Relaxed point defects in Cd2Al6Te11 (P21)

Each is one defect in a periodic cell, named by the atoms that it adds and removes. Nearby atoms may have rearranged, and its site needn't be the most stable one. Unless it was free, the lattice is the bulk crystal's, which may come from another functional.

One Te vacancy (Al24Cd8Te43, charge +2), relaxed in r2SCAN+rVV10:
75
Lattice="11.3188 -7.029 -0.0331 11.3188 7.029 -0.0331 -0.8529 0 15.3998" pbc="T T T"
Te 14.718 -2.379 0.665
Te 14.723 4.635 0.654
Cd 12.174 -3.581 0.907
Cd 12.172 3.462 0.933
Te 1.017 0.655 0.99
Te 12.318 0.662 0.957
Cd 18.646 -0.013 1.73
Te 7.369 -2.831 1.771
Cd 7.36 0.007 1.838
Te 7.38 4.176 1.767
Te 4.696 0.875 2.323
Te 15.98 0.884 2.298
Al 16.252 -3.541 2.379
Al 16.248 3.499 2.39
Al -0.03 -0.008 3.233
Al 11.233 -0.032 3.167
Te 11.328 -2.631 3.487
Te 11.358 4.401 3.519
Al 8.919 -3.558 3.723
Al 8.947 3.49 3.736
Te 20.243 0.864 3.898
Te 8.946 0.88 4.073
Al 15.368 0.026 4.649
Te 15.205 -2.651 4.714
Al 4.056 0.037 4.68
Te 15.236 4.386 4.732
Te 1.665 1.017 5.119
Te 12.899 0.95 5.169
Te 7.919 4.632 5.958
Te 8.082 -2.505 6.086
Al 5.682 -3.459 6.526
Te 5.802 0.872 6.542
Te 17.1 0.887 6.496
Al 5.634 3.548 6.539
Al 12.534 -0.489 7.304
Te 12.081 -2.94 7.447
Al 0.896 -0.052 7.415
Te 11.983 4.418 7.464
Te 9.785 -6.244 7.788
Al 9.63 -3.6 7.945
Al 9.586 5.068 7.97
Te 4.669 -2.645 8.836
Te 15.984 -2.627 8.818
Al 16.094 0.06 8.801
Al 4.802 0.04 8.86
Te 13.635 0.973 9.194
Te 2.445 1.043 9.306
Te 8.844 -2.519 10.201
Te 8.753 4.63 10.401
Te 6.57 0.882 10.618
Te 17.829 0.898 10.573
Al 6.416 -3.454 10.683
Al 6.384 3.552 10.702
Te 12.895 4.371 11.331
Te 12.869 -2.664 11.374
Al 12.842 -0.061 11.607
Al 1.564 -0.037 11.616
Te 10.434 0.91 11.723
Te 10.462 -6.141 11.821
Al 10.523 -3.534 12.13
Al 10.562 3.516 12.129
Al 16.846 -0.033 12.921
Te 5.792 -2.618 13.042
Te 17.071 -2.646 13.03
Al 5.54 -0.005 12.964
Te 14.405 0.693 13.537
Cd 14.423 -3.53 13.589
Te 3.09 0.664 13.604
Cd 14.447 3.537 13.554
Te 9.452 -2.846 14.348
Cd 9.609 -0.047 14.349
Cd 20.923 -0.064 14.367
Te 9.468 4.165 14.354
Te 18.37 1.125 14.645
Te 7.066 1.114 14.72

One Te vacancy (Al24Cd8Te43, charge -2), loosely relaxed in r2SCAN+rVV10:
75
Lattice="11.3188 -7.029 -0.0331 11.3188 7.029 -0.0331 -0.8529 0 15.3998" pbc="T T T"
Te 14.761 4.614 0.648
Te 14.787 -2.529 0.741
Cd 12.174 -3.585 0.916
Cd 12.189 3.448 0.94
Te 1.068 0.64 1.033
Te 12.331 0.636 0.983
Cd 18.645 -0.074 1.747
Te 7.366 -2.869 1.775
Cd 7.261 -0.009 1.755
Te 7.339 4.107 1.854
Te 15.995 0.817 2.372
Al 16.249 3.447 2.419
Al 16.24 -3.632 2.602
Te 4.775 0.798 2.908
Al 11.3 -0.029 3.249
Al -0.016 -0.021 3.279
Te 11.34 -2.656 3.49
Te 11.288 4.381 3.504
Al 8.912 -3.56 3.768
Te 8.924 0.812 3.936
Te 20.236 0.835 3.916
Al 8.872 3.446 3.861
Al 15.329 -0.05 4.746
Te 15.224 4.251 4.736
Te 15.284 -2.711 4.905
Te 1.577 0.962 5.193
Te 12.927 0.975 5.161
Al 4.059 -0.124 5.351
Te 8.046 -2.481 6.051
Te 7.925 4.391 6.175
Al 5.68 -3.528 6.546
Te 17.113 0.825 6.518
Al 5.605 3.119 6.846
Te 12.131 -2.608 7.442
Al 11.944 -0.05 7.445
Te 12.094 4.468 7.438
Al 0.562 0.012 7.459
Al 4.776 0.64 7.809
Te 9.537 -6.092 7.899
Al 9.779 -3.536 7.872
Te 9.609 0.898 7.883
Al 9.782 3.472 7.881
Te 4.813 -2.407 8.725
Al 16.072 0.127 8.846
Te 15.986 -2.49 8.936
Te 2.39 1.108 9.086
Te 13.669 1.111 9.219
Te 8.89 -2.443 10.162
Te 8.873 4.571 10.177
Te 6.361 0.983 10.287
Al 6.44 -3.366 10.538
Te 17.858 0.966 10.579
Al 6.463 3.596 10.665
Te 12.904 4.424 11.307
Te 12.899 -2.602 11.393
Al 1.64 0.043 11.421
Al 12.884 0.025 11.543
Te 10.523 -6.098 11.803
Te 10.464 0.94 11.848
Al 10.519 -3.474 12.058
Al 10.533 3.574 12.057
Al 5.549 0.061 12.69
Te 5.816 -2.548 12.923
Al 16.881 0.022 12.891
Te 17.165 -2.588 13.024
Te 3.122 0.693 13.47
Te 14.434 0.718 13.537
Cd 14.486 3.583 13.501
Cd 14.507 -3.49 13.564
Te 9.482 -2.835 14.328
Te 9.51 4.197 14.335
Cd 9.582 -0.017 14.41
Cd 21.01 -0.027 14.352
Te 6.988 1.102 14.616
Te 18.412 1.104 14.674

One Te vacancy (Al24Cd8Te43, charge +1, atomic moments summing to 0.3 μB), relaxed in r2SCAN+rVV10:
75
Lattice="11.3188 -7.029 -0.0331 11.3188 7.029 -0.0331 -0.8529 0 15.3998" pbc="T T T"
Te 14.716 -2.391 0.661
Te 14.722 4.637 0.653
Cd 12.166 -3.574 0.921
Cd 12.175 3.449 0.94
Te 1.008 0.658 0.988
Te 12.314 0.653 0.969
Cd 18.65 -0.01 1.72
Te 7.371 -2.836 1.775
Cd 7.36 0.002 1.842
Te 7.375 4.176 1.777
Te 4.696 0.874 2.324
Te 16 0.877 2.305
Al 16.245 -3.538 2.395
Al 16.248 3.484 2.382
Al -0.032 -0.015 3.233
Al 11.262 -0.014 3.213
Te 11.323 -2.627 3.493
Te 11.345 4.396 3.518
Al 8.917 -3.553 3.74
Al 8.932 3.486 3.754
Te 20.241 0.863 3.893
Te 8.94 0.875 4.066
Te 15.188 -2.62 4.704
Al 4.05 0.027 4.677
Al 15.294 0.068 4.67
Te 15.24 4.381 4.725
Te 1.662 1.01 5.106
Te 12.868 0.979 5.185
Te 7.898 4.615 5.977
Te 8.078 -2.489 6.087
Al 5.69 -3.464 6.52
Te 5.779 0.888 6.543
Te 17.075 0.897 6.49
Al 5.585 3.573 6.55
Al 13.174 -0.716 7.22
Te 12.098 -3.01 7.448
Al 0.876 -0.029 7.417
Te 11.974 4.439 7.466
Te 9.76 -6.228 7.778
Al 9.664 -3.553 7.95
Al 9.58 5.107 7.976
Te 4.671 -2.649 8.831
Te 15.95 -2.599 8.831
Al 15.97 0.089 8.766
Al 4.795 0.031 8.859
Te 13.573 1.025 9.233
Te 2.443 1.038 9.318
Te 8.833 -2.505 10.213
Te 8.747 4.626 10.402
Te 17.801 0.885 10.53
Te 6.563 0.884 10.614
Al 6.418 -3.479 10.674
Al 6.365 3.559 10.687
Te 12.884 4.368 11.338
Te 12.859 -2.647 11.374
Al 1.564 -0.041 11.618
Al 12.851 -0.034 11.598
Te 10.465 -6.135 11.811
Te 10.425 0.901 11.756
Al 10.517 -3.523 12.124
Al 10.548 3.507 12.127
Al 16.847 -0.023 12.889
Te 5.778 -2.626 13.029
Te 17.066 -2.64 13.024
Al 5.538 -0.011 12.954
Cd 14.418 -3.521 13.575
Te 3.091 0.666 13.604
Te 14.409 0.677 13.558
Cd 14.438 3.517 13.556
Te 9.451 -2.847 14.352
Cd 20.927 -0.064 14.352
Cd 9.604 -0.047 14.371
Te 9.471 4.164 14.361
Te 18.376 1.116 14.628
Te 7.056 1.11 14.719

One Te vacancy (Al24Cd8Te43, charge -1, atomic moments summing to 0.4 μB), loosely relaxed in r2SCAN+rVV10:
75
Lattice="11.3188 -7.029 -0.0331 11.3188 7.029 -0.0331 -0.8529 0 15.3998" pbc="T T T"
Te 14.776 -2.505 0.726
Te 14.755 4.63 0.655
Cd 12.164 -3.581 0.914
Cd 12.19 3.447 0.939
Te 1.082 0.649 1.037
Te 12.332 0.638 0.986
Cd 7.301 -0.02 1.723
Te 7.372 -2.872 1.772
Cd 18.65 -0.045 1.75
Te 7.351 4.134 1.831
Te 15.995 0.845 2.378
Al 16.25 3.479 2.424
Al 16.252 -3.599 2.556
Te 4.79 0.824 2.868
Al 11.299 -0.033 3.248
Al 0.004 -0.031 3.274
Te 11.344 -2.659 3.496
Te 11.295 4.374 3.511
Al 8.918 -3.565 3.767
Al 8.876 3.435 3.829
Te 8.915 0.804 3.928
Te 20.262 0.829 3.923
Al 15.32 -0.028 4.744
Te 15.248 4.337 4.76
Te 15.253 -2.715 4.862
Te 1.585 0.98 5.229
Te 12.92 0.983 5.166
Al 4.071 -0.017 5.278
Te 8.065 -2.487 6.06
Te 7.914 4.333 6.173
Al 5.699 -3.517 6.538
Te 17.114 0.83 6.513
Al 5.567 3.159 6.766
Te 12.148 -2.623 7.439
Al 11.949 -0.065 7.447
Te 12.093 4.435 7.424
Al 0.556 -0.025 7.472
Te 9.54 -6.113 7.906
Al 9.798 -3.556 7.875
Te 9.605 0.87 7.876
Al 9.787 3.437 7.9
Al 4.772 0.539 8.017
Te 4.779 -2.385 8.71
Al 16.061 0.101 8.825
Te 15.977 -2.553 8.911
Te 2.364 1.083 9.121
Te 13.669 1.09 9.222
Te 8.896 -2.449 10.153
Te 8.884 4.568 10.173
Te 6.402 0.972 10.296
Al 6.447 -3.346 10.537
Te 17.839 0.978 10.559
Al 6.48 3.604 10.656
Te 12.902 4.418 11.315
Te 12.888 -2.604 11.387
Al 1.613 0.028 11.472
Al 12.88 0.021 11.557
Te 10.502 -6.101 11.815
Te 10.459 0.937 11.843
Al 10.513 -3.477 12.071
Al 10.534 3.566 12.071
Al 5.529 0.05 12.711
Te 5.812 -2.552 12.922
Al 16.877 0.036 12.887
Te 17.159 -2.579 13.002
Te 3.116 0.704 13.492
Te 14.432 0.718 13.545
Cd 14.48 3.58 13.516
Cd 14.502 -3.475 13.554
Te 9.468 -2.832 14.332
Te 9.504 4.196 14.341
Cd 9.591 -0.018 14.409
Cd 21.004 -0.031 14.369
Te 6.996 1.115 14.594
Te 18.41 1.115 14.668

One Te vacancy (Al24Cd8Te43, charge -3, atomic moments summing to 0.4 μB), loosely relaxed in r2SCAN+rVV10:
75
Lattice="11.3188 -7.029 -0.0331 11.3188 7.029 -0.0331 -0.8529 0 15.3998" pbc="T T T"
Te 14.747 4.626 0.64
Te 14.771 -2.497 0.699
Cd 12.174 -3.577 0.925
Cd 12.182 3.456 0.936
Te 1.027 0.649 1.036
Te 12.311 0.645 1.008
Cd 18.627 -0.054 1.74
Te 7.362 -2.857 1.783
Cd 7.252 -0.003 1.849
Te 7.334 4.136 1.85
Te 15.983 0.863 2.329
Al 16.236 3.482 2.43
Al 16.219 -3.59 2.569
Te 4.716 0.836 2.791
Al -0.056 -0.009 3.286
Al 11.272 -0.012 3.275
Te 11.316 -2.641 3.495
Te 11.272 4.391 3.492
Al 8.888 -3.553 3.787
Te 20.194 0.841 3.921
Al 8.856 3.466 3.869
Te 8.909 0.831 4.009
Al 15.302 -0.019 4.691
Te 15.242 4.324 4.73
Te 15.256 -2.653 4.849
Te 1.537 0.983 5.157
Te 12.908 1.012 5.166
Al 4.085 0.026 5.301
Te 8.031 -2.481 6.074
Te 7.893 4.377 6.168
Te 17.079 0.829 6.493
Al 5.651 -3.524 6.561
Al 5.555 3.01 6.752
Te 12.13 -2.607 7.447
Te 12.077 4.468 7.429
Al 0.6 0.023 7.451
Al 11.946 -0.045 7.451
Al 4.964 0.544 7.736
Te 9.559 -6.096 7.891
Al 9.778 -3.54 7.875
Te 9.615 0.895 7.932
Al 9.76 3.474 7.867
Te 4.784 -2.508 8.778
Al 16.088 0.071 8.835
Te 16.025 -2.545 8.904
Te 2.491 1.056 9.035
Te 13.69 1.086 9.219
Te 8.879 -2.465 10.17
Te 8.872 4.562 10.176
Te 6.401 0.946 10.467
Al 6.43 -3.408 10.563
Te 17.871 0.92 10.583
Al 6.47 3.546 10.687
Te 12.911 4.424 11.302
Te 12.907 -2.61 11.375
Al 1.703 0.054 11.373
Al 12.892 0.017 11.541
Te 10.568 -6.105 11.782
Te 10.473 0.933 11.859
Al 10.531 -3.484 12.046
Al 10.54 3.571 12.04
Al 5.597 0.081 12.809
Al 16.882 0.006 12.894
Te 5.827 -2.557 12.952
Te 17.157 -2.596 13.033
Cd 14.504 -3.515 13.55
Te 3.117 0.676 13.488
Te 14.438 0.721 13.533
Cd 14.496 3.592 13.496
Te 9.496 -2.84 14.318
Cd 21.013 -0.026 14.321
Te 9.514 4.198 14.318
Cd 9.582 -0.022 14.419
Te 7.016 1.098 14.748
Te 18.418 1.105 14.663

One Cd vacancy (Al24Cd7Te44, charge -2), relaxed in r2SCAN+rVV10:
75
Lattice="11.3188 -7.029 -0.0331 11.3188 7.029 -0.0331 -0.8529 0 15.3998" pbc="T T T"
Te 14.754 -2.421 0.666
Te 14.74 4.629 0.658
Cd 12.162 -3.53 0.933
Cd 12.198 3.43 0.92
Te 12.34 0.638 0.974
Te 1.063 0.694 1.044
Cd 18.616 0.008 1.783
Te 7.36 4.234 1.799
Te 7.341 -2.564 1.851
Te 15.978 0.927 2.344
Al 16.262 -3.631 2.396
Te 4.997 0.825 2.424
Al 16.342 3.548 2.402
Al 11.2 0.045 3.22
Al -0.055 0.015 3.257
Te 11.317 -2.594 3.491
Te 11.318 4.424 3.467
Al 8.869 -3.495 3.668
Te 8.821 0.834 3.697
Al 8.929 3.391 3.728
Te 20.233 0.907 3.92
Al 3.982 0.079 4.627
Te 15.263 -2.646 4.727
Al 15.289 0.044 4.679
Te 15.233 4.398 4.73
Te 1.576 1.017 5.178
Te 12.892 1.005 5.153
Te 8.106 -2.488 6.082
Te 8.108 4.515 6.067
Al 5.716 -3.442 6.496
Te 5.741 0.854 6.516
Te 17.072 0.875 6.495
Al 5.73 3.54 6.503
Te 12.148 -2.638 7.439
Al 0.634 -0.077 7.44
Al 11.946 -0.075 7.412
Te 12.147 4.39 7.434
Te 9.628 -6.157 7.924
Al 9.804 -3.589 7.872
Te 9.62 0.869 7.902
Al 9.808 3.429 7.874
Te 4.711 -2.642 8.827
Te 16.045 -2.648 8.799
Al 16.066 0.047 8.807
Al 4.75 0.059 8.826
Te 13.677 1.013 9.234
Te 2.353 1.015 9.251
Te 8.889 -2.512 10.167
Te 8.891 4.517 10.17
Te 6.527 0.878 10.583
Te 17.846 0.876 10.566
Al 6.481 -3.455 10.653
Al 6.494 3.557 10.659
Te 12.891 -2.639 11.377
Te 12.877 4.383 11.373
Al 1.547 -0.018 11.593
Al 12.863 -0.016 11.583
Te 10.452 -6.122 11.874
Te 10.456 0.896 11.922
Al 10.518 -3.493 12.114
Al 10.512 3.518 12.114
Al 16.883 -0.021 12.918
Te 5.812 -2.6 12.991
Te 17.137 -2.638 12.987
Al 5.599 0.041 12.972
Te 14.438 0.685 13.541
Cd 14.469 -3.53 13.57
Te 3.103 0.665 13.554
Cd 14.485 3.541 13.565
Te 9.464 -2.814 14.343
Cd 20.951 -0.036 14.438
Te 9.463 4.185 14.359
Cd 9.444 0.028 14.528
Te 18.373 1.14 14.681
Te 6.896 1.031 14.869

One Cd vacancy (Al24Cd7Te44, charge -1, atomic moments summing to 0.6 μB), relaxed in r2SCAN+rVV10:
75
Lattice="11.3188 -7.029 -0.0331 11.3188 7.029 -0.0331 -0.8529 0 15.3998" pbc="T T T"
Te 14.763 -2.431 0.674
Te 14.738 4.636 0.666
Cd 12.164 -3.528 0.933
Cd 12.194 3.453 0.916
Te 12.251 0.648 0.975
Te 1.079 0.696 1.047
Cd 18.631 -0.007 1.77
Te 7.392 4.197 1.796
Te 7.35 -2.549 1.851
Te 15.986 0.923 2.318
Al 16.276 -3.634 2.4
Al 16.348 3.547 2.398
Te 5.158 0.82 2.476
Al 11.203 0.017 3.24
Al -0.049 0.025 3.257
Te 11.305 -2.605 3.502
Te 11.328 4.432 3.478
Al 8.856 -3.513 3.667
Al 8.922 3.484 3.789
Te 20.23 0.893 3.917
Te 8.877 0.879 4.098
Al 3.993 0.068 4.621
Te 15.259 -2.646 4.718
Al 15.313 0.04 4.655
Te 15.23 4.395 4.724
Te 12.912 1.008 5.133
Te 1.593 1.022 5.168
Te 8.096 -2.52 6.084
Te 8.06 4.58 6.097
Al 5.696 -3.443 6.506
Te 5.711 0.86 6.543
Te 17.07 0.878 6.49
Al 5.693 3.543 6.524
Te 12.141 -2.642 7.435
Al 0.654 -0.068 7.441
Al 11.988 -0.086 7.39
Te 12.153 4.392 7.422
Te 9.59 0.905 7.683
Te 9.639 -6.168 7.917
Al 9.798 -3.603 7.878
Al 9.797 3.504 7.857
Te 4.696 -2.645 8.838
Te 16.016 -2.648 8.814
Al 16.055 0.046 8.795
Al 4.733 0.052 8.852
Te 13.663 1.026 9.223
Te 2.347 1.024 9.267
Te 8.883 -2.516 10.161
Te 8.882 4.512 10.17
Te 6.53 0.873 10.587
Te 17.827 0.872 10.563
Al 6.472 -3.46 10.656
Al 6.476 3.553 10.663
Te 12.889 -2.648 11.373
Te 12.881 4.379 11.37
Al 1.543 -0.023 11.602
Al 12.864 -0.028 11.568
Te 10.437 0.887 11.797
Te 10.444 -6.136 11.866
Al 10.517 -3.51 12.101
Al 10.518 3.511 12.098
Al 16.865 -0.017 12.92
Te 5.809 -2.611 13.002
Te 17.133 -2.634 12.991
Al 5.593 0.025 12.977
Te 14.41 0.679 13.547
Cd 14.467 -3.533 13.567
Te 3.105 0.661 13.563
Cd 14.475 3.538 13.572
Te 9.468 -2.83 14.335
Te 9.463 4.174 14.345
Cd 9.453 -0.006 14.421
Cd 20.964 -0.046 14.432
Te 18.38 1.13 14.676
Te 6.94 1.057 14.834

One Al vacancy (Al23Cd8Te44, charge -3), relaxed in r2SCAN+rVV10:
75
Lattice="11.3188 -7.029 -0.0331 11.3188 7.029 -0.0331 -0.8529 0 15.3998" pbc="T T T"
Te 14.748 -2.403 0.612
Te 14.75 4.605 0.633
Cd 12.181 -3.558 0.907
Cd 12.17 3.483 0.908
Te 12.286 -6.365 1.012
Te 12.299 0.673 0.991
Te 7.373 -2.832 1.803
Cd 7.281 0.023 1.833
Cd 18.637 -0.01 1.76
Te 7.369 4.175 1.812
Te 4.607 0.883 2.336
Te 15.984 0.904 2.34
Al 16.229 -3.546 2.397
Al 16.247 3.525 2.446
Al 11.258 0.021 3.25
Al -0.022 0.013 3.333
Te 11.323 -2.61 3.477
Te 11.32 4.403 3.483
Al 8.904 -3.531 3.803
Al 8.902 3.492 3.822
Te 20.223 0.871 3.926
Te 8.899 0.864 4.009
Te 15.245 -2.639 4.72
Al 15.294 0.036 4.688
Te 3.98 -2.593 4.787
Al 4.06 0.142 4.791
Te 1.581 0.983 5.231
Te 12.9 1.019 5.169
Te 8.08 -2.496 6.105
Te 8.073 4.553 6.114
Te 17.074 0.837 6.477
Al 5.705 3.451 6.499
Al 5.688 -3.486 6.63
Te 5.717 0.89 6.597
Te 12.163 -2.623 7.441
Te 12.118 4.439 7.431
Al 11.959 -0.063 7.468
Al 0.693 0.006 7.646
Te 9.6 -6.123 7.853
Al 9.818 -3.572 7.904
Te 9.627 0.891 7.919
Al 9.819 3.461 7.906
Te 16.076 -2.651 8.808
Te 4.758 -2.575 8.815
Al 16.096 0.01 8.812
Te 2.517 0.934 9.226
Te 13.713 1.043 9.231
Te 8.867 -2.496 10.17
Te 8.874 4.548 10.18
Al 6.415 -3.46 10.549
Te 6.46 0.899 10.534
Te 17.87 0.863 10.577
Al 6.51 3.451 10.691
Te 12.883 -2.644 11.343
Al 1.586 0.054 11.437
Te 12.866 4.409 11.351
Al 12.874 -0.02 11.548
Te 10.457 0.902 11.839
Te 10.457 -6.124 11.859
Al 10.504 -3.508 12.05
Al 10.519 3.536 12.063
Al 5.558 0.073 12.801
Te 5.823 -2.573 12.942
Al 16.852 -0.013 12.882
Te 17.107 -2.61 12.979
Cd 14.468 -3.568 13.507
Te 3.077 0.643 13.54
Te 14.419 0.713 13.526
Cd 14.507 3.574 13.48
Te 9.487 -2.832 14.324
Te 9.458 4.181 14.33
Cd 9.571 -0.02 14.399
Cd 20.919 -0.041 14.369
Te 7.007 1.089 14.726
Te 18.348 1.121 14.667

One Al vacancy (Al23Cd8Te44, charge -2, atomic moments summing to 0.6 μB), relaxed in r2SCAN+rVV10:
75
Lattice="11.3188 -7.029 -0.0331 11.3188 7.029 -0.0331 -0.8529 0 15.3998" pbc="T T T"
Te 14.748 -2.394 0.617
Te 14.75 4.613 0.636
Cd 12.184 -3.552 0.911
Cd 12.175 3.48 0.913
Te 12.283 -6.36 0.994
Te 12.3 0.672 0.999
Te 7.384 -2.837 1.803
Cd 7.297 0.018 1.815
Cd 18.639 -0.008 1.782
Te 7.384 4.181 1.809
Te 4.626 0.89 2.313
Te 15.986 0.902 2.335
Al 16.243 -3.536 2.391
Al 16.254 3.521 2.436
Al -0.03 0.003 3.304
Al 11.254 0.021 3.255
Te 11.327 -2.608 3.481
Te 11.324 4.401 3.488
Al 8.912 -3.529 3.807
Al 8.906 3.487 3.82
Te 8.889 0.859 4.012
Te 20.237 0.871 3.962
Te 15.255 -2.638 4.719
Al 15.307 0.036 4.686
Te 3.985 -2.6 4.781
Al 4.078 0.125 4.751
Te 1.605 1.001 5.178
Te 12.909 1.017 5.169
Te 8.084 -2.499 6.117
Te 8.08 4.545 6.123
Te 17.088 0.845 6.486
Al 5.704 3.456 6.503
Al 5.681 -3.483 6.633
Te 5.648 0.885 6.636
Te 12.176 -2.628 7.419
Te 12.148 4.393 7.434
Al 0.766 -0.054 7.524
Al 11.969 -0.06 7.461
Te 9.707 -6.131 7.914
Al 9.831 -3.548 7.904
Te 9.627 0.879 7.927
Al 9.819 3.448 7.91
Te 4.742 -2.58 8.823
Te 16.057 -2.629 8.798
Al 16.099 0.03 8.815
Te 2.467 1.046 9.227
Te 13.708 1.044 9.23
Te 8.864 -2.501 10.171
Te 8.857 4.518 10.184
Te 6.227 0.905 10.487
Al 6.405 -3.459 10.564
Te 17.87 0.868 10.588
Al 6.469 3.472 10.689
Te 12.881 -2.642 11.35
Te 12.878 4.398 11.336
Al 1.597 0.024 11.471
Al 12.866 -0.017 11.542
Te 10.468 -6.129 11.832
Te 10.442 0.904 11.836
Al 10.504 -3.504 12.057
Al 10.522 3.537 12.071
Al 5.546 0.049 12.842
Al 16.844 -0.007 12.897
Te 5.836 -2.587 12.966
Te 17.108 -2.607 12.99
Cd 14.467 -3.555 13.521
Te 14.403 0.714 13.527
Cd 14.51 3.573 13.493
Te 3.064 0.648 13.562
Te 9.481 -2.84 14.327
Te 9.467 4.185 14.331
Cd 9.587 -0.03 14.404
Cd 20.915 -0.037 14.351
Te 7.026 1.104 14.707
Te 18.35 1.121 14.677

One interstitial Te atom (Al24Cd8Te45, charge -2), relaxed in r2SCAN+rVV10:
77
Lattice="11.3188 -7.029 -0.0331 11.3188 7.029 -0.0331 -0.8529 0 15.3998" pbc="T T T"
Te 14.771 -2.467 0.348
Te 14.687 4.582 0.652
Cd 12.236 -3.551 0.934
Te 12.295 -6.36 1.021
Te 12.33 0.647 1.035
Cd 12.132 3.443 1.027
Te 7.637 4.189 1.602
Te 7.358 -2.877 1.78
Cd 7.369 -0.052 1.814
Cd 18.578 -0.02 1.771
Al 16.478 -3.676 1.861
Te 4.692 0.775 2.208
Te 15.965 0.899 2.425
Al 16.221 3.497 2.427
Al -0.091 0.05 3.309
Al 11.236 0.053 3.289
Te 11.311 -2.582 3.477
Te 11.278 4.459 3.557
Al 8.891 -3.51 3.795
Al 8.83 3.557 3.835
Te 8.859 0.914 3.99
Te 20.177 0.895 3.952
Te 15.632 -2.755 4.059
Te 3.853 -2.517 4.732
Al 3.963 0.182 4.655
Al 15.264 -0.089 4.802
Te 12.826 1.116 5.133
Te 1.548 1.128 5.176
Te 7.986 -2.327 6.042
Te 7.947 4.6 6.135
Al 5.638 -3.323 6.497
Al 16.747 -3.246 6.519
Te 5.647 1.056 6.525
Te 17.068 1.114 6.517
Te 14.71 -1.599 6.907
Al 11.9 -0.007 7.443
Te 11.709 -2.626 7.453
Al 0.601 0.035 7.463
Te 12.092 4.498 7.45
Te 9.527 -6.182 7.914
Al 9.437 -3.61 7.911
Te 9.56 0.985 7.91
Al 9.739 3.541 7.891
Al 15.954 -0.115 8.703
Te 4.696 -2.525 8.854
Al 4.772 0.168 8.865
Te 16.5 -2.782 9.284
Te 2.359 1.111 9.274
Te 13.634 1.136 9.271
Te 8.739 -2.542 10.239
Te 9.055 4.556 10.302
Te 17.735 0.86 10.538
Al 6.365 -3.517 10.723
Te 6.631 0.763 10.683
Al 6.829 3.425 11.045
Te 12.835 -2.623 11.162
Te 13.036 4.386 11.345
Al 12.889 -0.012 11.517
Al 1.58 -0.024 11.568
Te 10.478 -6.142 11.85
Te 10.483 0.892 11.873
Al 10.526 -3.513 12.048
Al 10.703 3.506 12.091
Al 16.882 -0.042 12.896
Al 5.554 -0.087 12.958
Te 5.796 -2.686 13.11
Cd 14.491 -3.52 13.234
Te 17.201 -2.638 13.231
Te 14.419 0.626 13.54
Te 3.118 0.681 13.547
Cd 14.466 3.456 13.59
Te 9.526 -2.863 14.326
Te 9.593 4.167 14.305
Cd 9.664 -0.067 14.433
Cd 20.931 -0.054 14.389
Te 7.081 1.056 14.701
Te 18.378 1.108 14.672

One interstitial Te atom (Al24Cd8Te45, charge -1, atomic moments summing to 0.6 μB), relaxed in r2SCAN+rVV10:
77
Lattice="11.3188 -7.029 -0.0331 11.3188 7.029 -0.0331 -0.8529 0 15.3998" pbc="T T T"
Te 14.789 -2.459 0.337
Te 14.705 4.59 0.661
Cd 12.264 -3.584 0.858
Te 0.994 0.648 1.049
Te 12.345 0.659 1.018
Cd 12.144 3.456 1.017
Te 7.637 4.189 1.615
Te 7.348 -2.883 1.795
Cd 7.355 -0.057 1.821
Cd 18.573 -0.022 1.777
Al 16.481 -3.647 1.886
Te 4.688 0.798 2.225
Al 16.216 3.459 2.427
Te 15.958 0.863 2.461
Al 11.218 0.05 3.247
Al -0.082 0.037 3.302
Te 11.296 -2.589 3.352
Te 11.282 4.448 3.561
Al 8.904 -3.545 3.775
Al 8.837 3.539 3.841
Te 8.858 0.889 4.008
Te 20.189 0.87 3.958
Te 15.578 -2.772 4.111
Te 3.886 -2.544 4.747
Al 3.984 0.155 4.662
Al 15.171 -0.163 4.822
Te 12.83 1.152 5.085
Te 1.57 1.11 5.179
Te 8.006 -2.46 6.092
Te 7.914 4.621 6.118
Al 5.617 -3.436 6.522
Al 16.735 -3.311 6.538
Te 5.676 1.014 6.529
Te 17.003 0.957 6.532
Te 14.551 -1.744 7.01
Te 11.596 -2.325 7.103
Al 11.849 0.283 7.446
Te 12.096 4.461 7.445
Al 0.679 -0.005 7.458
Te 9.618 -6.189 7.929
Te 9.481 1.074 7.939
Al 9.702 3.626 7.903
Al 9.539 -3.647 7.99
Al 15.896 -0.162 8.76
Te 4.707 -2.55 8.86
Al 4.8 0.148 8.873
Te 16.526 -2.798 9.275
Te 2.385 1.102 9.27
Te 13.642 1.186 9.294
Te 8.787 -2.526 10.242
Te 9.075 4.621 10.323
Te 17.73 0.852 10.532
Al 6.389 -3.525 10.713
Te 6.648 0.772 10.692
Al 6.879 3.442 11.047
Te 12.825 -2.6 11.092
Te 13.047 4.4 11.36
Al 12.868 0.005 11.529
Al 1.586 -0.015 11.58
Te 10.49 -6.121 11.864
Te 10.471 0.92 11.874
Al 10.552 -3.501 12.067
Al 10.713 3.531 12.108
Al 16.888 -0.034 12.905
Al 5.559 -0.079 12.966
Te 5.826 -2.681 13.098
Cd 14.488 -3.51 13.198
Te 17.195 -2.637 13.214
Te 14.419 0.632 13.535
Te 3.123 0.699 13.552
Cd 14.491 3.466 13.599
Te 9.522 -2.85 14.319
Te 9.58 4.175 14.314
Cd 9.656 -0.05 14.436
Cd 20.921 -0.047 14.399
Te 7.076 1.064 14.717
Te 18.371 1.119 14.684
